Relaxed surfaces of RhFe (P4/nmm)

Miller indices refer to the conventional cell with roughly a = 3.0 Å, c = 18.2 Å. A slab's termination, or an adsorbate's site, needn't be the most stable one. Unless it was free, the lattice is the bulk crystal's, which may come from another functional.

A (001) slab (6 Fe and 6 Rh atoms, net moment 26.3 μB), relaxed in r2SCAN:
12
Lattice="2.9698 0 0 0 2.9698 0 0 0 30.7015" pbc="T T F"
Rh 2.227 2.227 7.212
Fe 0.742 0.742 8.534
Rh 2.227 2.227 10.118
Fe 0.742 0.742 11.611
Rh 2.227 2.227 13.121
Fe 0.742 0.742 14.651
Fe 2.227 2.227 16.051
Rh 0.742 0.742 17.581
Fe 2.227 2.227 19.091
Rh 0.742 0.742 20.584
Fe 2.227 2.227 22.167
Rh 0.742 0.742 23.49

A (106) slab (30 Fe and 30 Rh atoms, net moment 129.6 μB), relaxed in r2SCAN:
60
Lattice="2.9698 0 0 0 25.4701 0 0 0 23.0529" pbc="T T F"
Fe 0.742 4.501 7.174
Fe 0.742 8.743 7.16
Fe 2.227 15.198 7.224
Fe 2.227 19.425 7.233
Fe 0.742 0.217 7.309
Rh 2.227 6.582 7.318
Rh 2.227 10.759 7.347
Rh 2.227 2.35 7.368
Rh 0.742 13.13 7.405
Rh 0.742 17.321 7.389
Rh 0.742 21.529 7.439
Fe 2.227 23.616 7.387
Rh 2.227 4.521 9.32
Rh 2.227 8.736 9.253
Rh 2.227 0.27 9.416
Fe 0.742 2.421 9.352
Fe 0.742 6.706 9.352
Fe 2.227 13.077 9.399
Rh 0.742 15.218 9.403
Fe 2.227 17.349 9.375
Rh 0.742 19.467 9.413
Fe 0.742 23.639 9.413
Fe 2.227 21.584 9.455
Rh 0.742 11.044 9.593
Fe 0.742 4.598 11.428
Rh 2.227 6.628 11.435
Fe 0.742 0.345 11.537
Rh 2.227 2.441 11.483
Fe 2.227 15.275 11.516
Rh 0.742 17.39 11.508
Fe 2.227 19.517 11.53
Fe 0.742 21.573 11.522
Rh 2.227 23.7 11.545
Rh 0.742 8.992 11.618
Fe 2.227 11.022 11.625
Rh 0.742 13.179 11.57
Rh 2.227 4.576 13.46
Rh 2.227 0.402 13.65
Rh 0.742 15.35 13.637
Fe 2.227 17.451 13.639
Fe 0.742 19.506 13.598
Rh 2.227 21.623 13.639
Fe 0.742 2.543 13.654
Fe 2.227 8.914 13.701
Rh 0.742 11.099 13.732
Fe 2.227 13.199 13.701
Fe 0.742 23.741 13.678
Rh 0.742 6.884 13.8
Rh 2.227 2.49 15.648
Rh 2.227 19.561 15.614
Rh 0.742 4.861 15.706
Rh 0.742 9.038 15.735
Rh 0.742 13.27 15.685
Fe 2.227 15.403 15.744
Fe 0.742 17.474 15.665
Rh 2.227 23.769 15.664
Fe 0.742 0.422 15.829
Fe 0.742 21.665 15.82
Fe 2.227 6.877 15.893
Fe 2.227 11.119 15.879

A (110) slab (30 Fe and 30 Rh atoms, net moment 129.2 μB), relaxed in r2SCAN:
60
Lattice="4.1999 0 0 0 18.1994 0 0 0 22.7399" pbc="T T F"
Fe 2.1 2.331 7.097
Fe 2.1 5.359 7.101
Fe 0 12.841 7.101
Fe 0 15.868 7.097
Fe 2.1 8.366 7.235
Fe 0 9.833 7.235
Rh 0 0.897 7.261
Rh 0 3.867 7.264
Rh 0 6.906 7.282
Rh 2.1 11.294 7.282
Rh 2.1 14.332 7.264
Rh 2.1 17.303 7.261
Rh 2.1 0.951 9.25
Fe 0 5.355 9.242
Fe 2.1 12.844 9.242
Rh 0 17.248 9.25
Fe 0 2.316 9.258
Rh 2.1 3.873 9.258
Rh 2.1 6.846 9.294
Fe 0 8.397 9.281
Fe 2.1 9.803 9.281
Rh 0 11.353 9.294
Rh 0 14.327 9.258
Fe 2.1 15.883 9.258
Rh 0 0.911 11.37
Fe 2.1 2.307 11.37
Rh 0 3.866 11.37
Fe 2.1 5.335 11.37
Rh 0 6.856 11.37
Fe 2.1 8.377 11.37
Fe 0 9.823 11.37
Rh 2.1 11.343 11.37
Fe 0 12.864 11.37
Rh 2.1 14.333 11.37
Fe 0 15.893 11.37
Rh 2.1 17.289 11.37
Rh 2.1 6.846 13.446
Rh 0 11.353 13.446
Rh 2.1 0.951 13.49
Fe 0 2.316 13.481
Rh 2.1 3.873 13.482
Fe 0 5.355 13.498
Fe 0 8.397 13.459
Fe 2.1 9.803 13.459
Fe 2.1 12.844 13.498
Rh 0 14.327 13.482
Fe 2.1 15.883 13.481
Rh 0 17.248 13.49
Rh 0 0.897 15.479
Rh 0 3.867 15.475
Rh 0 6.906 15.458
Fe 2.1 8.366 15.504
Fe 0 9.833 15.504
Rh 2.1 11.294 15.458
Rh 2.1 14.332 15.475
Rh 2.1 17.303 15.479
Fe 2.1 2.331 15.643
Fe 2.1 5.359 15.639
Fe 0 12.841 15.639
Fe 0 15.868 15.643

A (111) slab (30 Fe and 30 Rh atoms, net moment 129.9 μB), relaxed in r2SCAN:
60
Lattice="4.1999 0 0 2.1 18.3201 0 0 0 24.5599" pbc="T T F"
Rh 4.201 0.841 7.32
Fe 2.101 2.295 7.349
Rh 4.201 3.766 7.629
Fe 2.101 5.235 7.625
Rh 4.202 6.73 7.98
Fe 2.102 8.172 8.085
Fe 4.201 9.634 8.25
Rh 2.101 11.081 8.454
Fe 4.202 12.656 8.459
Rh 2.102 14.113 8.785
Fe 4.201 15.677 8.784
Rh 2.101 17.037 9.098
Rh 2.102 0.518 9.215
Fe 4.202 1.951 9.423
Rh 2.102 3.487 9.62
Fe 4.202 4.973 9.769
Rh 2.102 6.437 9.978
Fe 4.202 7.979 10.13
Fe 2.101 9.375 10.275
Rh 4.201 10.916 10.459
Fe 2.101 12.407 10.576
Rh 4.201 13.885 10.768
Fe 2.101 15.415 10.956
Rh 4.2 16.795 11.096
Rh 4.202 0.31 11.334
Fe 2.101 1.663 11.493
Rh 4.201 3.235 11.701
Fe 2.101 4.698 11.879
Rh 4.2 6.211 12.042
Fe 2.1 7.719 12.203
Fe 4.2 9.157 12.357
Rh 2.1 10.665 12.518
Fe 4.199 12.178 12.681
Rh 2.099 13.641 12.859
Fe 4.199 15.213 13.067
Rh 2.098 16.566 13.226
Rh 2.099 0.081 13.464
Fe 4.199 1.461 13.604
Rh 2.099 2.991 13.792
Fe 4.199 4.469 13.984
Rh 2.099 5.96 14.101
Fe 4.198 7.501 14.285
Fe 2.098 8.897 14.43
Rh 4.198 10.439 14.582
Fe 2.098 11.903 14.791
Rh 4.198 13.388 14.94
Fe 2.098 14.924 15.137
Rh 4.198 16.358 15.345
Rh 2.098 18.159 15.462
Fe 2.098 1.199 15.776
Rh 4.198 2.763 15.775
Fe 2.098 4.22 16.101
Rh 4.198 5.795 16.106
Fe 2.098 7.241 16.31
Fe 4.198 8.704 16.475
Rh 2.098 10.146 16.58
Fe 4.199 11.641 16.935
Rh 2.099 13.11 16.931
Fe 4.199 14.581 17.211
Rh 2.099 16.035 17.24

A (103) slab (24 Fe and 24 Rh atoms, net moment 104.1 μB), relaxed in r2SCAN with the first 18 atoms held:
48
Lattice="2.9698 0 0 0 20.2631 0 0 0 24.9943" pbc="T T F"
Fe 2.227 3.958 10.545
Fe 2.227 17.436 10.53
Rh 0.742 1.924 11.203
Fe 0.742 8.585 11.157
Rh 0.742 15.539 11.254
Rh 2.227 6.587 11.832
Rh 2.227 13.235 11.78
Fe 2.227 20.189 11.878
Fe 0.742 4.553 12.49
Fe 0.742 11.338 12.505
Rh 0.742 18.186 12.55
Fe 2.227 2.652 13.212
Rh 2.227 9.283 13.152
Fe 2.227 16.13 13.197
Fe 0.742 7.279 13.824
Rh 0.742 0.618 13.87
Rh 0.742 14.233 13.922
Rh 2.227 11.93 14.447
Fe 0.742 13.925 7.274
Rh 0.742 0.516 7.356
Fe 2.227 18.813 7.838
Rh 2.227 11.952 7.944
Fe 2.227 5.322 8.047
Fe 0.742 9.896 8.426
Rh 0.742 3.328 8.613
Rh 0.742 16.91 8.583
Rh 2.227 14.653 9.069
Fe 2.227 1.28 9.159
Rh 2.227 7.922 9.209
Fe 0.742 12.663 9.841
Fe 0.742 5.917 9.852
Rh 0.742 19.504 9.889
Rh 2.227 10.578 10.472
Rh 2.227 5.29 14.501
Fe 2.227 18.878 14.568
Fe 0.742 3.273 15.15
Fe 0.742 9.949 15.193
Rh 0.742 16.859 15.264
Fe 2.227 1.325 15.832
Rh 2.227 7.897 15.777
Fe 2.227 14.856 15.971
Rh 0.742 12.942 16.434
Rh 0.742 19.586 16.512
Fe 0.742 5.984 16.57
Rh 2.227 10.7 16.946
Rh 2.227 3.928 17.042
Fe 2.227 17.65 17.132
Fe 0.742 1.911 17.631

A (112) slab (36 Fe and 36 Rh atoms, net moment 155.7 μB), relaxed in r2SCAN with the first 28 atoms held:
72
Lattice="4.1999 0 0 0 18.6777 0 0 0 27.5873" pbc="T T F"
Fe 2.1 1.065 11.574
Rh 0 10.334 11.558
Rh 0 2.587 11.925
Fe 2.1 11.793 11.894
Rh 0 13.258 12.233
Fe 2.1 4.052 12.263
Rh 0 5.511 12.6
Fe 2.1 14.78 12.584
Fe 2.1 7.009 12.946
Rh 0 16.13 12.895
Fe 0 8.363 13.258
Rh 2.1 17.92 13.309
Fe 0 0.592 13.62
Rh 2.1 9.861 13.604
Fe 0 11.321 13.941
Rh 2.1 2.114 13.971
Fe 0 3.579 14.309
Rh 2.1 12.786 14.279
Rh 2.1 5.039 14.646
Fe 0 14.308 14.63
Rh 2.1 15.657 14.941
Fe 0 6.537 14.992
Fe 2.1 7.891 15.304
Rh 0 17.448 15.355
Fe 2.1 0.12 15.666
Rh 0 9.389 15.65
Rh 0 1.642 16.017
Fe 2.1 10.848 15.987
Rh 0 0.7 7.33
Fe 2.1 2.145 7.508
Rh 0 3.578 7.948
Fe 2.1 5.04 8.107
Rh 0 6.484 8.62
Fe 2.1 15.803 8.578
Fe 2.1 7.918 8.883
Rh 0 17.109 8.945
Rh 2.1 0.186 9.184
Fe 0 9.352 9.207
Fe 0 1.58 9.533
Rh 2.1 10.771 9.61
Fe 0 12.285 9.767
Rh 2.1 3.081 9.896
Fe 0 4.544 10.204
Rh 2.1 13.722 10.226
Fe 0 15.144 10.391
Rh 2.1 5.978 10.577
Fe 0 7.489 10.894
Rh 2.1 16.597 10.876
Fe 2.1 8.844 11.2
Rh 0 18.419 11.272
Rh 0 12.315 16.327
Fe 2.1 3.08 16.378
Rh 0 4.543 16.668
Fe 2.1 13.83 16.693
Fe 2.1 6.037 17.034
Rh 0 15.234 17.019
Fe 0 7.393 17.331
Rh 2.1 16.983 17.339
Rh 2.1 8.907 17.651
Fe 0 18.304 17.792
Rh 2.1 1.174 17.963
Fe 0 10.353 18.04
Rh 2.1 11.818 18.388
Fe 0 2.577 18.462
Rh 2.1 4.128 18.64
Fe 0 13.308 18.715
Rh 2.1 14.69 18.921
Fe 0 5.532 19.028
Fe 2.1 6.952 19.348
Rh 0 8.357 19.597
Fe 2.1 9.785 20.051
Rh 0 11.245 20.256
